Relaxed crystal structures

Hf2NiP (P21/m), relaxed in r2SCAN:
{"group": "P2_1/m", "cell": {"a": 7.482, "b": 3.573, "c": 5.158, "beta": 111.06}, "sites": [["Hf", "2e", 0.9247, 0.25, 0.7101], ["Hf", "2e", 0.429, 0.25, 0.7074], ["Ni", "2e", 0.2914, 0.25, 0.1466], ["P", "2e", 0.7897, 0.25, 0.1489]]}

Th2NiP (Amm2), relaxed in r2SCAN:
{"group": "Amm2", "cell": {"a": 3.932, "b": 4.089, "c": 10.978}, "sites": [["Th", "2b", 0.5, 0, 0.647], ["Th", "2a", 0, 0, 0.3583], ["Ni", "2a", 0, 0, 0.0589], ["P", "2b", 0.5, 0, 0.9345]]}

Pa2SbP (R-3m), relaxed in r2SCAN:
{"group": "R-3m", "cell": {"a": 4.089, "c": 21.045}, "sites": [["Pa", "6c", 0, 0, 0.2628], ["P", "3a", 0, 0, 0], ["Sb", "3b", 0, 0, 0.5]]}

Pa2AsP (R-3m), relaxed in r2SCAN:
{"group": "R-3m", "cell": {"a": 4.017, "c": 19.847}, "sites": [["Pa", "6c", 0, 0, 0.2543], ["P", "3a", 0, 0, 0], ["As", "3b", 0, 0, 0.5]]}

Nb2AsP (P-6m2), relaxed in PBEsol:
{"group": "P-6m2", "cell": {"a": 3.331, "c": 6.8}, "sites": [["Nb", "2h", "1/3", "2/3", 0.2404], ["P", "1a", 0, 0, 0], ["As", "1b", 0, 0, 0.5]]}

Ti2SiP (P63/mmc), relaxed in r2SCAN:
{"group": "P6_3/mmc", "cell": {"a": 3.468, "c": 12.283}, "sites": [["Ti", "4f", "1/3", "2/3", 0.6135], ["Si", "2c", "1/3", "2/3", 0.25], ["P", "2a", 0, 0, 0]]}

Hf2NiP (Amm2), relaxed in PBEsol:
{"group": "Amm2", "cell": {"a": 3.611, "b": 3.59, "c": 9.725}, "sites": [["Hf", "2b", 0.5, 0, 0.646], ["Hf", "2a", 0, 0, 0.3493], ["Ni", "2a", 0, 0, 0.0673], ["P", "2b", 0.5, 0, 0.9246]]}

Th2GeP (R-3m), relaxed in PBEsol:
{"group": "R-3m", "cell": {"a": 4.192, "c": 20.386}, "sites": [["Th", "6c", 0, 0, 0.2521], ["P", "3a", 0, 0, 0], ["Ge", "3b", 0, 0, 0.5]]}

Nb2PN (P63/mmc), relaxed in r2SCAN:
{"group": "P6_3/mmc", "cell": {"a": 3.311, "c": 11.348}, "sites": [["Nb", "4f", "1/3", "2/3", 0.5964], ["P", "2c", "1/3", "2/3", 0.25], ["N", "2a", 0, 0, 0]]}

Hf2GeP (P63/mmc), relaxed in PBEsol:
{"group": "P6_3/mmc", "cell": {"a": 3.659, "c": 12.746}, "sites": [["Hf", "4f", "1/3", "2/3", 0.6135], ["Ge", "2c", "1/3", "2/3", 0.25], ["P", "2a", 0, 0, 0]]}
